Relaxed point defects in Sr4Zr2TiO8Se2 (Pc)

Each is one defect in a periodic cell, named by the atoms that it adds and removes. Nearby atoms may have rearranged, and its site needn't be the most stable one. Unless it was free, the lattice is the bulk crystal's, which may come from another functional.

Sr in place of one O atom (O63Se16Sr33Ti8Zr16, charge +2), loosely relaxed in r2SCAN:
136
Lattice="-2.0763 0 11.5705 -1.0381 -11.7162 5.7852 16.2708 0 -0.0614" pbc="T T T"
O 3.941 -0.268 0.922
Sr 14.223 -1.378 1.155
O 11.822 -2.54 1.759
Sr 1.616 -1.401 1.87
Se 6.351 -4.411 2.505
Sr 5.747 -1.42 2.486
O -0.365 -2.963 2.901
Se 8.929 -1.378 3.062
Sr 9.474 -4.322 3.169
O 3.409 -2.668 3.268
Zr 11.646 -1.457 3.572
Zr 11.74 -7.341 3.663
O 3.411 -5.627 3.757
O 13.671 -1.649 3.761
O 13.757 -7.491 3.905
Sr 13.666 -4.387 4.097
O 1.137 -7.137 4.514
Ti -0.786 -1.506 4.493
Ti -0.747 -7.319 4.594
O 11.33 -3.211 4.636
O 1.137 -1.365 4.588
O 11.431 -9.048 4.737
Sr 1.074 -4.416 4.773
Zr 3.101 -7.323 5.029
Zr 3.13 -1.495 5.019
O 11.614 -6.051 5.226
O 11.458 -0.277 5.269
Sr 5.223 -10.276 5.401
Sr 5.214 -4.394 5.352
Se 5.815 -7.341 5.457
Se 5.856 -1.474 5.465
O 15.198 -5.88 5.646
O 15.194 -0.07 5.584
O -0.925 -2.861 5.73
O -0.86 -8.677 5.833
Se 8.41 -10.336 5.955
Se 8.426 -4.465 5.951
Sr 8.827 -7.4 6.121
O 2.878 -3.199 6.147
Sr 9.003 -1.508 6.055
O 2.878 -9.032 6.181
Zr 11.139 -4.348 6.432
Zr 11.132 -10.28 6.467
O 13.152 -4.083 6.649
O 2.797 -6.113 6.677
O 2.933 -0.225 6.67
O 13.156 -10.061 6.755
Sr 13.2 -7.35 6.861
Sr 13.137 -1.491 6.969
O 0.617 -10.508 7.318
Ti 14.936 -4.328 7.333
Ti -1.274 -10.237 7.415
O 0.587 -4.439 7.403
O 10.708 -8.487 7.476
Sr 0.502 -7.17 7.641
O 10.828 -2.651 7.579
Sr 0.552 -1.469 7.636
Zr 2.554 -10.247 7.901
Zr 2.575 -4.366 7.914
O 10.988 -5.6 8.106
O 10.933 -11.385 8.207
Sr 4.539 -7.294 8.172
Sr 4.734 -1.414 8.253
Se 5.274 -10.174 8.446
O 14.537 -5.744 8.425
Se 5.302 -4.39 8.369
O 14.697 -11.695 8.494
O 14.636 -0.01 8.514
O -1.326 -8.928 8.68
O -1.418 -2.963 8.653
Se 7.901 -1.42 8.821
Sr 8.555 -10.201 8.966
O 2.106 -8.565 9.045
Sr 8.554 -4.377 8.967
Se 7.933 -7.29 9.077
O 2.378 -2.645 9.062
Zr 10.742 -7.368 9.154
O 12.701 -7.615 9.395
Zr 10.612 -1.484 9.352
O 2.183 -5.57 9.535
O 2.266 -11.467 9.568
O 12.626 -1.689 9.606
Sr 12.672 -10.276 9.845
Sr 12.607 -4.34 9.825
O -0.098 -6.958 10.149
Ti 14.363 -7.302 10.264
Ti -1.829 -1.456 10.291
O 0.101 -1.286 10.327
Sr -0.013 -10.417 10.543
Sr -0.013 -4.368 10.54
O 10.305 -3.191 10.482
O 10.459 -8.937 10.584
Zr 1.742 -7.339 10.762
Zr 2.08 -1.436 10.803
O 10.399 -0.229 11.022
Sr 3.924 -10.333 11.141
Se 4.228 -7.314 11.085
Sr 3.994 -4.359 11.076
Se 4.805 -1.503 11.259
O 14.082 -0.023 11.341
O 14.035 -5.883 11.405
O -1.927 -8.657 11.572
O -1.903 -2.806 11.562
Se 7.512 -10.24 11.785
Se 7.484 -4.625 11.756
Sr 7.876 -1.554 11.813
Sr 6.622 -7.513 11.877
Sr 9.287 -7.203 11.934
O 1.819 -3.184 11.929
O 1.594 -9.016 11.951
Zr 10.21 -10.321 12.278
Zr 10.188 -4.195 12.292
O 12.218 -10.178 12.433
O 1.603 -6.12 12.448
O 12.158 -4.029 12.48
Sr 12.346 -7.412 12.916
O -0.431 -10.538 13.234
Ti -2.31 -10.323 13.227
O -0.448 -4.462 13.237
Ti -2.335 -4.309 13.218
Sr -0.494 -7.217 13.511
O 10.119 -8.666 13.57
Zr 1.535 -10.265 13.712
Zr 1.541 -4.358 13.675
O 10.083 -5.716 13.776
O 9.95 -11.495 13.942
Sr 3.356 -7.264 14.043
Se 4.281 -10.112 14.112
O 13.619 -5.753 14.298
O -2.435 -8.925 14.462
Se 6.999 -7.284 14.699
Sr 7.567 -10.246 14.797
O 1.244 -8.533 14.845
O 1.33 -11.423 15.399
Sr 11.563 -10.224 15.613
Sr -0.997 -10.318 16.334

Sr in place of one O atom (O63Se16Sr33Ti8Zr16, charge +4), loosely relaxed in r2SCAN:
136
Lattice="-2.0763 0 11.5705 -1.0381 -11.7162 5.7852 16.2708 0 -0.0614" pbc="T T T"
O 3.871 -0.184 0.84
Sr 14.057 -1.538 1.076
Sr 1.662 -1.533 1.82
O 11.833 -2.712 1.865
Sr 5.717 -1.445 2.516
O 15.787 -0.312 2.5
Se 6.348 -4.391 2.65
O 15.738 -3.221 2.896
Se 8.872 -1.455 3.101
Sr 9.482 -4.386 3.212
O 3.483 -2.709 3.334
Zr 11.572 -7.311 3.566
Zr 11.549 -1.548 3.569
O 13.626 -1.545 3.723
O 3.229 -5.643 3.752
O 13.614 -7.376 3.939
Sr 13.611 -4.371 3.966
Ti -0.78 -1.46 4.345
O 1.175 -1.528 4.428
O 1.083 -7.353 4.636
Ti 15.424 -7.406 4.622
Sr 1.072 -4.376 4.701
O 11.319 -9 4.793
O 11.323 -3.19 4.767
Zr 3.127 -7.311 5.04
Zr 3.164 -1.556 5.037
O 11.271 -6.125 5.247
O 11.562 -0.196 5.225
Sr 5.193 -10.215 5.352
O 15.269 -5.734 5.429
Sr 5.22 -4.404 5.434
Se 5.825 -7.313 5.467
Se 5.846 -1.49 5.543
O -1.019 -2.729 5.808
Se 8.339 -10.24 5.934
Sr 8.974 -7.341 6.018
Se 8.404 -4.432 6.033
O -1.079 -8.494 6.13
Sr 9 -1.512 6.079
O 2.933 -3.201 6.23
O 2.913 -9.005 6.261
Zr 10.995 -10.256 6.44
Zr 11.094 -4.428 6.477
O 13.146 -4.291 6.57
O 2.573 -0.205 6.588
O 2.836 -6.135 6.724
O 13.07 -10.344 6.784
Sr 12.995 -7.311 6.776
Sr 13.048 -1.554 6.889
Ti 14.97 -4.237 7.121
O 0.603 -4.363 7.322
Ti 14.934 -10.413 7.37
O 0.619 -10.423 7.535
Sr 0.66 -7.269 7.573
Sr 0.572 -1.531 7.637
O 10.905 -2.74 7.699
O 11.017 -8.614 7.758
Zr 2.679 -10.252 7.919
Zr 2.567 -4.424 7.926
O 10.649 -11.558 8.04
Sr 4.739 -7.311 8.248
O 14.734 -5.961 8.226
O 11.171 -5.715 8.166
Sr 4.656 -1.493 8.277
Se 5.351 -10.219 8.361
Se 5.252 -4.412 8.446
O 14.7 -0.297 8.49
O -1.548 -3.142 8.618
Se 8.008 -7.303 8.838
Se 7.852 -1.39 8.831
Sr 8.466 -10.251 8.937
O -1.574 -9.347 8.887
Sr 8.38 -4.333 9.025
O 2.167 -8.622 9.148
O 2.307 -2.732 9.119
Zr 10.515 -1.419 9.33
Sr 12.3 -10.55 9.439
Zr 10.656 -7.328 9.404
O 1.953 -5.704 9.503
O 2.506 -11.564 9.551
Sr 12.433 -4.069 9.746
O 12.561 -1.529 9.717
Ti 14.449 -6.58 9.914
O 12.822 -7.467 10.118
Sr 0.448 -10.588 10.241
Ti 14.393 -1.367 10.311
O 0.053 -1.508 10.446
O 10.457 -9.065 10.53
Sr 0.149 -4.088 10.524
O 10.231 -3.118 10.536
O -0.308 -7.375 10.697
Zr 1.959 -7.334 10.824
Zr 2.108 -1.426 10.798
O 10.268 -6.107 11.025
O 14.245 -5.225 11.02
O 10.289 -0.186 10.967
O -1.97 -11.617 11.069
Sr 4.259 -10.29 11.149
Sr -1.945 -9.185 11.197
Se 4.642 -7.336 11.227
Sr 4.189 -4.365 11.236
Se 4.779 -1.416 11.257
Se 7.474 -10.278 11.745
O 14.163 -2.612 11.655
Sr 7.939 -7.316 11.832
Se 7.299 -4.409 11.794
O 1.655 -9.058 11.94
Sr 7.951 -1.463 11.877
O 1.942 -3.128 12.018
Zr 10.145 -10.213 12.236
Zr 9.993 -4.358 12.224
O 12.042 -4.295 12.446
O 12.379 -9.862 12.538
O 1.783 -6.113 12.484
Sr 11.813 -7.103 12.773
Ti 13.915 -4.35 13.02
O -0.756 -9.901 13.245
O -0.401 -4.322 13.184
O 9.832 -8.553 13.441
Sr -0.288 -7.086 13.602
Ti 13.775 -10.324 13.693
Zr 1.453 -10.215 13.653
Zr 1.603 -4.357 13.696
O 9.977 -11.486 13.875
O 13.759 -6.001 13.852
O 9.859 -5.645 13.903
Se 4.124 -10.267 14.108
Sr 3.656 -7.314 14.058
Se 6.814 -7.302 14.594
Sr 7.4 -10.199 14.736
O 1.336 -8.555 14.905
O 13.529 -9.193 15.037
O 1.058 -11.487 15.255
Sr 11.33 -10.291 15.786
Sr -0.909 -10.294 16.556
O 13.176 -11.549 17.076

Sr in place of one O atom (O63Se16Sr33Ti8Zr16, charge +3, atomic moments summing to 0.3 μB), loosely relaxed in r2SCAN:
136
Lattice="-2.0763 0 11.5705 -1.0381 -11.7162 5.7852 16.2708 0 -0.0614" pbc="T T T"
O 3.94 -0.263 0.923
Sr 14.258 -1.379 1.164
O 11.84 -2.516 1.753
Sr 1.629 -1.405 1.878
Se 6.342 -4.41 2.502
Sr 5.741 -1.426 2.484
O -0.383 -2.969 2.893
Se 8.934 -1.386 3.062
Sr 9.444 -4.314 3.17
O 3.405 -2.675 3.277
Zr 11.65 -1.439 3.591
Zr 11.748 -7.347 3.674
O 3.409 -5.632 3.753
O 13.669 -1.639 3.769
O 13.761 -7.495 3.903
Sr 13.67 -4.381 4.108
O 1.134 -7.137 4.511
Ti -0.785 -1.505 4.504
Ti -0.741 -7.317 4.603
O 11.328 -3.206 4.638
O 1.133 -1.378 4.583
O 11.429 -9.061 4.723
Sr 1.087 -4.414 4.778
Zr 3.1 -7.324 5.029
Zr 3.131 -1.496 5.025
O 11.616 -6.059 5.236
O 11.456 -0.269 5.272
Sr 5.217 -10.279 5.405
Sr 5.211 -4.397 5.35
Se 5.812 -7.339 5.471
Se 5.859 -1.472 5.472
O 15.195 -0.073 5.594
O 15.198 -5.878 5.65
O -0.936 -2.869 5.731
O -0.86 -8.672 5.841
Se 8.429 -4.463 5.944
Se 8.422 -10.322 5.953
Sr 8.823 -7.388 6.062
Sr 8.994 -1.496 6.055
O 2.882 -9.024 6.195
O 2.884 -3.195 6.156
Zr 11.144 -10.315 6.448
Zr 11.137 -4.348 6.431
O 13.159 -10.08 6.746
O 2.79 -6.106 6.671
O 13.142 -4.088 6.665
O 2.938 -0.225 6.672
Sr 13.227 -7.36 6.867
Sr 13.136 -1.494 6.971
O 0.614 -10.506 7.327
Ti 14.94 -4.329 7.335
Ti -1.269 -10.236 7.423
O 10.75 -8.471 7.445
O 0.585 -4.428 7.407
O 10.815 -2.652 7.574
Sr 0.565 -1.476 7.645
Sr 0.513 -7.163 7.656
Zr 2.551 -10.251 7.906
Zr 2.574 -4.363 7.911
O 10.917 -11.364 8.216
Sr 4.494 -7.296 8.178
O 10.944 -5.57 8.155
Sr 4.731 -1.421 8.267
O 14.542 -5.745 8.424
Se 5.29 -4.404 8.377
O 14.698 -11.69 8.505
Se 5.275 -10.168 8.452
O 14.637 -0.02 8.518
O -1.346 -8.921 8.68
O -1.431 -2.968 8.658
Se 7.907 -1.411 8.838
Sr 8.5 -4.333 8.915
Sr 8.517 -10.212 8.954
O 2.106 -8.57 9.052
Zr 10.727 -7.4 9.076
Se 7.974 -7.263 9.062
O 2.381 -2.654 9.074
Zr 10.614 -1.5 9.346
O 12.686 -7.586 9.405
O 2.188 -5.58 9.524
O 2.271 -11.473 9.571
O 12.623 -1.689 9.606
Sr 12.642 -4.313 9.801
Sr 12.683 -10.265 9.851
O -0.099 -6.95 10.165
Ti 14.361 -7.307 10.263
Ti -1.822 -1.455 10.293
O 0.101 -1.29 10.323
O 10.307 -3.26 10.446
Sr 0.001 -4.365 10.54
Sr -0.001 -10.423 10.55
O 10.474 -8.894 10.59
Zr 1.745 -7.343 10.765
Zr 2.08 -1.436 10.809
O 10.403 -0.265 11.038
Se 4.216 -7.325 11.111
Sr 3.965 -4.359 11.075
Sr 3.924 -10.331 11.152
Se 4.801 -1.504 11.266
O 14.087 -0.027 11.347
O 13.993 -5.898 11.4
O -1.935 -8.666 11.57
O -1.905 -2.812 11.553
Se 7.516 -10.22 11.785
Sr 6.634 -7.489 11.793
Se 7.515 -4.622 11.754
Sr 7.84 -1.533 11.812
Sr 9.335 -7.195 11.949
O 1.81 -3.181 11.936
O 1.587 -9.013 11.962
Zr 10.209 -10.323 12.287
Zr 10.178 -4.132 12.315
O 12.216 -10.188 12.438
O 1.607 -6.115 12.447
O 12.153 -4.034 12.45
Sr 12.373 -7.461 12.929
O -0.431 -10.548 13.237
Ti -2.303 -10.341 13.231
O -0.461 -4.472 13.226
Ti -2.345 -4.32 13.217
Sr -0.48 -7.219 13.516
O 10.131 -8.659 13.566
Zr 1.537 -10.268 13.717
O 10.11 -5.706 13.748
Zr 1.533 -4.358 13.679
O 9.94 -11.497 13.948
Se 4.276 -10.123 14.125
Sr 3.362 -7.264 14.05
O 13.612 -5.76 14.297
O -2.435 -8.936 14.463
Se 7.025 -7.278 14.623
Sr 7.546 -10.24 14.784
O 1.243 -8.538 14.853
O 1.329 -11.427 15.402
Sr 11.575 -10.234 15.616
Sr -0.982 -10.317 16.343

Sr in place of one Se atom (O64Se15Sr33Ti8Zr16, charge +2), loosely relaxed in r2SCAN:
136
Lattice="-2.0763 0 11.5705 -1.0381 -11.7162 5.7852 16.2708 0 -0.0614" pbc="T T T"
O 3.916 -0.277 0.94
Sr 14.135 -1.421 1.154
O 11.782 -2.663 1.783
Sr 1.565 -1.39 1.892
Se 6.331 -4.403 2.512
Sr 5.742 -1.419 2.497
O -0.371 -3.032 2.934
Sr 9.522 -4.355 3.133
Se 8.914 -1.402 3.055
O 3.366 -2.669 3.271
Zr 11.653 -7.339 3.637
Zr 11.614 -1.486 3.555
O 3.388 -5.627 3.764
O 13.649 -1.68 3.768
O 13.657 -7.444 3.934
Sr 13.625 -4.38 4.067
O 1.091 -7.168 4.454
Ti 15.445 -1.5 4.458
Ti -0.803 -7.311 4.57
O 1.09 -1.364 4.571
O 11.3 -9.048 4.729
O 11.343 -3.226 4.659
Sr 1.042 -4.452 4.798
Zr 3.053 -7.33 5.012
Zr 3.076 -1.495 5.025
O 11.386 -6.114 5.244
O 11.367 -0.285 5.249
Sr 5.208 -10.284 5.429
Sr 5.205 -4.414 5.363
Se 5.767 -7.351 5.516
Se 5.8 -1.472 5.488
O 15.204 -5.853 5.615
O 15.164 -0.039 5.559
O -0.897 -8.657 5.819
O -0.974 -2.834 5.79
Se 8.387 -4.429 5.91
Se 8.385 -10.333 5.972
Sr 8.913 -7.375 6.045
Sr 8.953 -1.449 6.05
O 2.833 -9.031 6.185
O 2.85 -3.207 6.154
Zr 11.073 -4.356 6.436
Zr 11.089 -10.262 6.471
O 2.707 -6.105 6.646
O 13.124 -10.024 6.712
O 13.109 -4.206 6.67
O 2.868 -0.238 6.681
Sr 13.098 -7.333 6.901
Sr 13.077 -1.514 6.96
O 0.577 -10.466 7.34
Ti -1.327 -10.234 7.405
Ti 14.906 -4.365 7.353
O 0.554 -4.452 7.462
O 10.738 -8.518 7.587
O 10.787 -2.658 7.578
Sr 0.486 -7.214 7.706
Sr 0.491 -1.452 7.666
Zr 2.529 -10.265 7.897
Zr 2.547 -4.359 7.905
O 10.887 -5.597 8.118
O 10.934 -11.444 8.175
Sr 4.356 -7.29 8.189
Sr 4.689 -1.43 8.282
O 14.594 -5.824 8.449
Se 5.256 -4.431 8.409
O 14.64 -11.698 8.455
Se 5.246 -10.129 8.498
O 14.605 -0.023 8.459
O -1.378 -8.921 8.688
O -1.487 -3.021 8.685
Se 7.859 -1.412 8.827
Sr 8.459 -4.352 8.915
Sr 8.537 -10.199 8.975
Se 7.851 -7.281 9.002
O 2.239 -8.569 9.079
O 2.33 -2.667 9.079
Zr 10.669 -7.318 9.284
Zr 10.565 -1.486 9.355
O 12.663 -7.584 9.465
O 2.315 -5.645 9.52
O 2.215 -11.473 9.569
O 12.585 -1.699 9.608
Sr 12.617 -10.233 9.818
Sr 12.541 -4.382 9.831
Ti 14.411 -7.316 10.233
Ti 14.395 -1.467 10.245
O 0.023 -7.072 10.277
O 0.054 -1.273 10.311
O 10.228 -3.212 10.467
Sr -0.027 -10.351 10.566
O 10.335 -8.967 10.584
Sr -0.047 -4.431 10.55
Zr 1.995 -7.34 10.819
Zr 2.031 -1.445 10.815
O 10.643 -6.043 10.994
O 10.386 -0.247 11.033
Sr 3.846 -10.346 11.149
Sr 3.896 -4.374 11.108
O 14.036 -5.88 11.347
Se 4.756 -1.523 11.266
O 14.052 -0.006 11.323
Sr 5.969 -7.416 11.468
O -1.962 -8.666 11.573
O -1.931 -2.799 11.591
Se 7.345 -4.633 11.702
Se 7.38 -10.114 11.764
Sr 7.872 -1.577 11.816
O 1.745 -3.188 11.931
O 1.743 -9.026 11.972
Sr 8.837 -7.315 11.983
Zr 10.135 -4.322 12.234
Zr 10.136 -10.314 12.258
O 12.146 -10.179 12.399
O 1.8 -6.095 12.446
O 12.11 -4.049 12.508
Sr 12.2 -7.393 12.772
Ti 13.897 -10.298 13.141
O -0.469 -10.46 13.227
O -0.468 -4.571 13.205
Ti -2.371 -4.344 13.22
Sr -0.529 -7.251 13.444
O 10.037 -8.655 13.549
Zr 1.504 -10.268 13.731
Zr 1.511 -4.36 13.697
O 9.892 -5.705 13.822
O 9.867 -11.502 13.925
Se 4.242 -10.132 14.117
Sr 3.375 -7.266 14.114
O 13.554 -5.81 14.245
O -2.547 -8.928 14.448
Se 6.876 -7.303 14.459
Sr 7.456 -10.229 14.767
O 1.225 -8.526 14.834
O 1.292 -11.429 15.407
Sr 11.489 -10.212 15.605
Sr -1.064 -10.3 16.33

Sr in place of one Se atom (O64Se15Sr33Ti8Zr16, charge +4), loosely relaxed in r2SCAN:
136
Lattice="-2.0763 0 11.5705 -1.0381 -11.7162 5.7852 16.2708 0 -0.0614" pbc="T T T"
O 3.967 -0.221 0.917
Sr 14.126 -1.416 1.172
O 11.752 -2.681 1.797
Sr 1.558 -1.37 1.898
Se 6.353 -4.362 2.519
Sr 5.772 -1.389 2.498
O -0.302 -3.047 2.915
Sr 9.516 -4.352 3.135
Se 8.916 -1.392 3.063
O 3.338 -2.737 3.282
Zr 11.632 -7.338 3.638
Zr 11.612 -1.495 3.565
O 3.419 -5.689 3.69
O 13.665 -1.727 3.776
O 13.642 -7.407 3.934
Sr 13.607 -4.403 4.063
Ti 15.447 -7.315 4.495
O 1.086 -7.193 4.466
Ti 15.442 -1.538 4.481
O 1.089 -1.364 4.571
O 11.335 -3.221 4.676
O 11.293 -9.029 4.756
Sr 1.037 -4.468 4.795
Zr 3.042 -7.333 4.993
Zr 3.06 -1.532 5.01
O 11.359 -6.111 5.237
Sr 5.219 -4.423 5.347
O 11.377 -0.278 5.25
Sr 5.212 -10.262 5.432
Se 5.781 -7.348 5.528
Se 5.789 -1.512 5.483
O 15.234 -5.866 5.632
O 15.158 -0.085 5.591
O -0.914 -8.669 5.798
O -0.914 -2.89 5.799
Se 8.384 -4.428 5.916
Se 8.376 -10.35 5.977
Sr 8.91 -7.382 6.053
Sr 8.961 -1.448 6.059
O 2.849 -9.014 6.195
O 2.807 -3.205 6.202
Zr 11.057 -4.358 6.437
Zr 11.072 -10.27 6.487
O 2.716 -6.082 6.608
O 2.888 -0.205 6.626
O 13.114 -10.002 6.75
O 13.113 -4.222 6.656
Sr 13.04 -7.327 6.893
Sr 13.069 -1.527 6.977
O 0.586 -10.425 7.351
Ti 14.93 -10.213 7.358
Ti 14.891 -4.391 7.356
O 10.689 -8.533 7.612
Sr 0.443 -7.237 7.611
O 0.565 -4.55 7.617
O 10.802 -2.675 7.608
Sr 0.496 -1.456 7.676
Zr 2.53 -10.256 7.892
Zr 2.572 -4.373 7.911
Sr 4.387 -7.246 8.102
O 10.884 -5.621 8.111
O 10.959 -11.465 8.181
Sr 4.703 -1.394 8.283
O 14.534 -5.84 8.446
Se 5.288 -4.38 8.375
O 14.647 -11.67 8.479
O 14.624 -0.009 8.489
Se 5.249 -10.055 8.574
O -1.343 -8.884 8.692
O -1.502 -3.021 8.665
Se 7.851 -1.401 8.833
Sr 8.44 -4.348 8.924
Sr 8.542 -10.195 8.98
Se 7.795 -7.285 9.043
O 2.296 -8.551 9.114
O 2.331 -2.731 9.135
Zr 10.634 -7.32 9.291
Zr 10.547 -1.478 9.364
O 2.221 -11.522 9.526
O 12.633 -7.614 9.465
O 2.671 -5.801 9.544
O 12.582 -1.673 9.624
Sr 12.602 -10.249 9.823
Sr 12.498 -4.363 9.812
Ti 14.342 -7.294 10.21
O 0.001 -6.928 10.287
Ti 14.377 -1.436 10.255
O 0.056 -1.281 10.323
Sr -0.105 -4.291 10.516
O 10.203 -3.196 10.492
Sr -0.052 -10.414 10.558
O 10.318 -8.959 10.604
Zr 1.833 -7.298 10.734
Zr 2.036 -1.422 10.812
O 10.626 -6.033 10.989
O 10.401 -0.225 11.034
Sr 3.806 -10.47 11.148
Sr 3.962 -4.275 11.115
O 13.962 -5.879 11.323
Se 4.769 -1.468 11.264
O -1.951 -8.64 11.536
Sr 5.917 -7.529 11.478
O -1.933 -2.794 11.589
Se 7.276 -4.689 11.698
Se 7.363 -10.106 11.768
Sr 7.86 -1.601 11.821
O 1.814 -8.981 11.932
O 1.755 -3.158 11.94
Sr 8.84 -7.307 11.995
Zr 10.135 -4.321 12.245
Zr 10.138 -10.316 12.265
O 12.152 -10.172 12.403
O 2.116 -6.08 12.357
O 12.106 -4.056 12.546
Sr 12.175 -7.38 12.775
O -0.43 -4.67 13.11
O -0.463 -10.413 13.191
Ti 13.889 -10.303 13.15
Ti -2.353 -4.356 13.202
Sr -0.588 -7.289 13.473
O 10.023 -8.664 13.566
Zr 1.506 -10.249 13.703
Zr 1.529 -4.371 13.653
O 9.876 -5.713 13.817
O 9.853 -11.507 13.922
Se 4.261 -10.055 14.059
Sr 3.379 -7.22 14.214
O 13.581 -5.817 14.244
O -2.547 -8.912 14.436
Se 6.842 -7.31 14.426
Sr 7.468 -10.228 14.78
O 1.227 -8.539 14.831
O 1.326 -11.459 15.34
Sr 11.456 -10.215 15.625
Sr -1.08 -10.282 16.334
O 13.019 -11.708 17.135

Sr in place of one Se atom (O64Se15Sr33Ti8Zr16, charge +3, atomic moments summing to 0.3 μB), loosely relaxed in r2SCAN:
136
Lattice="-2.0763 0 11.5705 -1.0381 -11.7162 5.7852 16.2708 0 -0.0614" pbc="T T T"
O 3.934 -0.255 0.932
Sr 14.132 -1.418 1.161
O 11.773 -2.673 1.789
Sr 1.559 -1.38 1.892
Se 6.34 -4.401 2.506
Sr 5.754 -1.411 2.496
O -0.35 -3.034 2.926
Sr 9.527 -4.354 3.135
Se 8.915 -1.401 3.057
O 3.361 -2.683 3.269
Zr 11.647 -7.34 3.639
Zr 11.613 -1.49 3.559
O 3.397 -5.64 3.744
O 13.655 -1.69 3.771
O 13.651 -7.432 3.941
Sr 13.62 -4.387 4.067
O 1.089 -7.176 4.454
Ti 15.443 -1.513 4.466
Ti -0.81 -7.314 4.567
O 1.091 -1.37 4.572
O 11.294 -9.042 4.738
O 11.347 -3.224 4.669
Sr 1.038 -4.455 4.798
Zr 3.045 -7.329 5.003
Zr 3.072 -1.505 5.018
O 11.37 -6.114 5.241
O 11.368 -0.281 5.248
Sr 5.208 -10.279 5.429
Sr 5.212 -4.408 5.356
Se 5.768 -7.347 5.519
Se 5.796 -1.478 5.483
O 15.218 -5.859 5.622
O 15.165 -0.055 5.572
O -0.899 -8.66 5.816
O -0.959 -2.854 5.791
Se 8.383 -4.427 5.912
Se 8.381 -10.338 5.974
Sr 8.916 -7.374 6.047
Sr 8.958 -1.444 6.053
O 2.837 -9.022 6.188
O 2.848 -3.21 6.165
Zr 11.065 -4.358 6.438
Zr 11.082 -10.265 6.476
O 2.709 -6.1 6.635
O 13.122 -10.014 6.727
O 13.111 -4.223 6.672
O 2.872 -0.229 6.664
Sr 13.079 -7.329 6.896
Sr 13.072 -1.521 6.964
O 0.581 -10.448 7.349
Ti 14.938 -10.224 7.353
Ti 14.901 -4.377 7.356
O 0.562 -4.476 7.502
O 10.722 -8.523 7.595
O 10.793 -2.665 7.589
Sr 0.474 -7.226 7.668
Sr 0.489 -1.453 7.669
Zr 2.53 -10.263 7.894
Zr 2.553 -4.357 7.899
Sr 4.365 -7.277 8.145
O 10.883 -5.607 8.117
O 10.94 -11.453 8.176
Sr 4.694 -1.42 8.278
Se 5.267 -4.427 8.403
O 14.644 -11.687 8.466
Se 5.248 -10.102 8.52
O 14.594 -5.835 8.451
O 14.609 -0.021 8.471
O -1.365 -8.908 8.695
O -1.49 -3.026 8.681
Se 7.855 -1.409 8.83
Sr 8.456 -4.35 8.917
Sr 8.539 -10.202 8.977
Se 7.833 -7.282 9.015
O 2.276 -8.551 9.086
O 2.333 -2.683 9.094
Zr 10.657 -7.321 9.285
Zr 10.558 -1.483 9.359
O 12.657 -7.592 9.461
O 2.425 -5.685 9.533
O 2.217 -11.481 9.559
O 12.583 -1.694 9.615
Sr 12.607 -10.246 9.82
Sr 12.524 -4.375 9.825
Ti 14.381 -7.318 10.229
Ti 14.387 -1.457 10.248
O 0.022 -7.053 10.305
O 0.054 -1.276 10.314
Sr -0.069 -4.384 10.54
O 10.217 -3.206 10.477
Sr -0.036 -10.377 10.567
O 10.331 -8.964 10.591
Zr 1.927 -7.323 10.781
Zr 2.03 -1.433 10.811
O 10.64 -6.039 10.99
O 10.394 -0.239 11.033
Sr 3.834 -10.391 11.15
Sr 3.914 -4.321 11.108
O 14.014 -5.885 11.334
Se 4.758 -1.502 11.263
O 14.055 -0.004 11.335
Sr 5.97 -7.448 11.467
O -1.969 -8.658 11.561
O -1.928 -2.801 11.589
Se 7.32 -4.66 11.697
Se 7.37 -10.105 11.766
Sr 7.87 -1.589 11.817
O 1.749 -3.176 11.93
O 1.769 -9.018 11.955
Sr 8.85 -7.314 11.989
Zr 10.137 -4.322 12.238
Zr 10.138 -10.316 12.262
O 12.147 -10.181 12.4
O 1.898 -6.09 12.424
O 12.111 -4.052 12.515
Sr 12.189 -7.387 12.78
Ti 13.891 -10.302 13.148
O -0.47 -10.441 13.216
O -0.456 -4.605 13.171
Ti -2.366 -4.345 13.214
Sr -0.545 -7.259 13.45
O 10.034 -8.66 13.558
Zr 1.501 -10.261 13.721
Zr 1.514 -4.359 13.683
O 9.89 -5.711 13.819
O 9.862 -11.505 13.923
Se 4.245 -10.104 14.098
Sr 3.369 -7.253 14.155
O 13.562 -5.81 14.245
O -2.552 -8.924 14.447
Se 6.862 -7.306 14.445
Sr 7.459 -10.23 14.772
O 1.226 -8.525 14.829
O 1.299 -11.434 15.387
Sr 11.476 -10.215 15.613
Sr -1.071 -10.294 16.332
